Relaxed surfaces of SnBaI4 (C2/m)

Miller indices refer to the conventional cell with roughly a = 14.5 Å, b = 4.7 Å, c = 8.2 Å, beta = 100.9°. A slab's termination, or an adsorbate's site, needn't be the most stable one. Unless it was free, the lattice is the bulk crystal's, which may come from another functional.

A (100) slab (2 Ba, 8 I and 2 Sn atoms), relaxed in r2SCAN+rVV10:
12
Lattice="4.778 0 0 0 8.4421 0 0 0 26.2651" pbc="T T F"
I 0 2.668 7.979
I 2.389 7.066 7.973
Sn 0 8.415 9.669
Ba 2.389 4.197 9.909
I 2.389 1.142 11.466
I 0 5.917 11.659
I 2.389 4.005 14.607
I 0 0.337 14.799
Ba 0 5.724 16.356
Sn 2.389 1.506 16.596
I 0 2.855 18.292
I 2.389 7.254 18.286

A (201) slab (3 Ba, 12 I and 3 Sn atoms), relaxed in r2SCAN+rVV10 with the first 6 atoms held:
18
Lattice="4.778 0 0 -2.389 12.0164 0 0 0 29.0437" pbc="T T F"
I 2.389 4.951 12.663
Sn 0 6.97 13.394
I 2.389 8.989 14.125
I 0 1.105 15.17
Ba 2.389 3.485 15.775
I 0 5.865 16.381
I 2.389 11.744 7.929
Sn 2.389 1.914 8.688
I 0 3.765 9.392
I 0 8.048 10.43
Ba 2.389 10.423 11.013
I 2.389 0.881 11.496
I 0 10.059 17.054
Sn 2.389 11.886 18.148
I 2.389 1.86 18.873
Ba 0 7.912 19.66
I 2.389 5.66 20.095
I 2.389 10.188 20.791

A (100) slab (3 Ba, 12 I and 3 Sn atoms), relaxed in r2SCAN+rVV10 with the first 6 atoms held:
18
Lattice="4.778 0 0 0 8.4421 0 0 0 33.0444" pbc="T T F"
I 2.389 4.077 14.679
I 0 0.225 14.78
Sn 2.389 1.479 16.522
Ba 0 5.7 16.522
I 0 2.734 18.265
I 2.389 7.324 18.365
I 0 2.624 7.925
I 2.389 7.099 7.965
Sn 0 8.413 9.684
Ba 2.389 4.184 9.83
I 2.389 1.17 11.475
I 0 5.867 11.608
I 0 5.533 21.436
I 2.389 1.788 21.57
Ba 2.389 7.217 23.214
Sn 0 2.987 23.361
I 0 0.334 25.119
I 2.389 4.301 25.08
